Relaxed crystal structures

LiNb2CS2 (P-3m1), relaxed in r2SCAN:
{"group": "P-3m1", "cell": {"a": 3.357, "c": 8.849}, "sites": [["Li", "1a", 0, 0, 0], ["C", "1b", 0, 0, 0.5], ["Nb", "2d", "1/3", "2/3", 0.374], ["S", "2d", "1/3", "2/3", 0.8142]]}

LiTa2CS2 (P-3m1), relaxed in r2SCAN:
{"group": "P-3m1", "cell": {"a": 3.352, "c": 8.817}, "sites": [["Li", "1a", 0, 0, 0], ["C", "1b", 0, 0, 0.5], ["Ta", "2d", "1/3", "2/3", 0.3758], ["S", "2d", "1/3", "2/3", 0.8127]]}

LiSc2CCl2 (P-3m1), relaxed in r2SCAN:
{"group": "P-3m1", "cell": {"a": 3.447, "c": 9.254}, "sites": [["Li", "1a", 0, 0, 0], ["C", "1b", 0, 0, 0.5], ["Sc", "2d", "1/3", "2/3", 0.3774], ["Cl", "2d", "1/3", "2/3", 0.8378]]}

LiY2CCl2 (P-3m1), relaxed in r2SCAN:
{"group": "P-3m1", "cell": {"a": 3.654, "c": 9.649}, "sites": [["Li", "1a", 0, 0, 0], ["C", "1b", 0, 0, 0.5], ["Y", "2d", "1/3", "2/3", 0.3684], ["Cl", "2d", "1/3", "2/3", 0.8496]]}

LiY2O2N (P-3m1), relaxed in r2SCAN:
{"group": "P-3m1", "cell": {"a": 3.403, "c": 7.806}, "sites": [["Li", "1a", 0, 0, 0], ["N", "1b", 0, 0, 0.5], ["Y", "2d", "1/3", "2/3", 0.3166], ["O", "2d", "1/3", "2/3", 0.8311]]}

LiTh2CCl2 (P-3m1), relaxed in r2SCAN:
{"group": "P-3m1", "cell": {"a": 3.667, "c": 10.518}, "sites": [["Li", "1a", 0, 0, 0], ["C", "1b", 0, 0, 0.5], ["Th", "2d", "1/3", "2/3", 0.3635], ["Cl", "2d", "1/3", "2/3", 0.863]]}

LiY2CI2 (P-3m1), relaxed in r2SCAN:
{"group": "P-3m1", "cell": {"a": 3.867, "c": 10.924}, "sites": [["Li", "1a", 0, 0, 0], ["C", "1b", 0, 0, 0.5], ["Y", "2d", "1/3", "2/3", 0.3882], ["I", "2d", "1/3", "2/3", 0.8334]]}

LiY2BCl2 (P-3m1), relaxed in r2SCAN:
{"group": "P-3m1", "cell": {"a": 3.814, "c": 9.691}, "sites": [["Li", "1a", 0, 0, 0], ["B", "1b", 0, 0, 0.5], ["Y", "2d", "1/3", "2/3", 0.3629], ["Cl", "2d", "1/3", "2/3", 0.8531]]}

LiLa2CCl2 (P-3m1), relaxed in r2SCAN:
{"group": "P-3m1", "cell": {"a": 3.813, "c": 10.312}, "sites": [["Li", "1a", 0, 0, 0], ["C", "1b", 0, 0, 0.5], ["La", "2d", "1/3", "2/3", 0.361], ["Cl", "2d", "1/3", "2/3", 0.8627]]}

LiLu2CCl2 (P-3m1), relaxed in r2SCAN:
{"group": "P-3m1", "cell": {"a": 3.554, "c": 9.491}, "sites": [["Li", "1a", 0, 0, 0], ["C", "1b", 0, 0, 0.5], ["Lu", "2d", "1/3", "2/3", 0.3725], ["Cl", "2d", "1/3", "2/3", 0.8445]]}
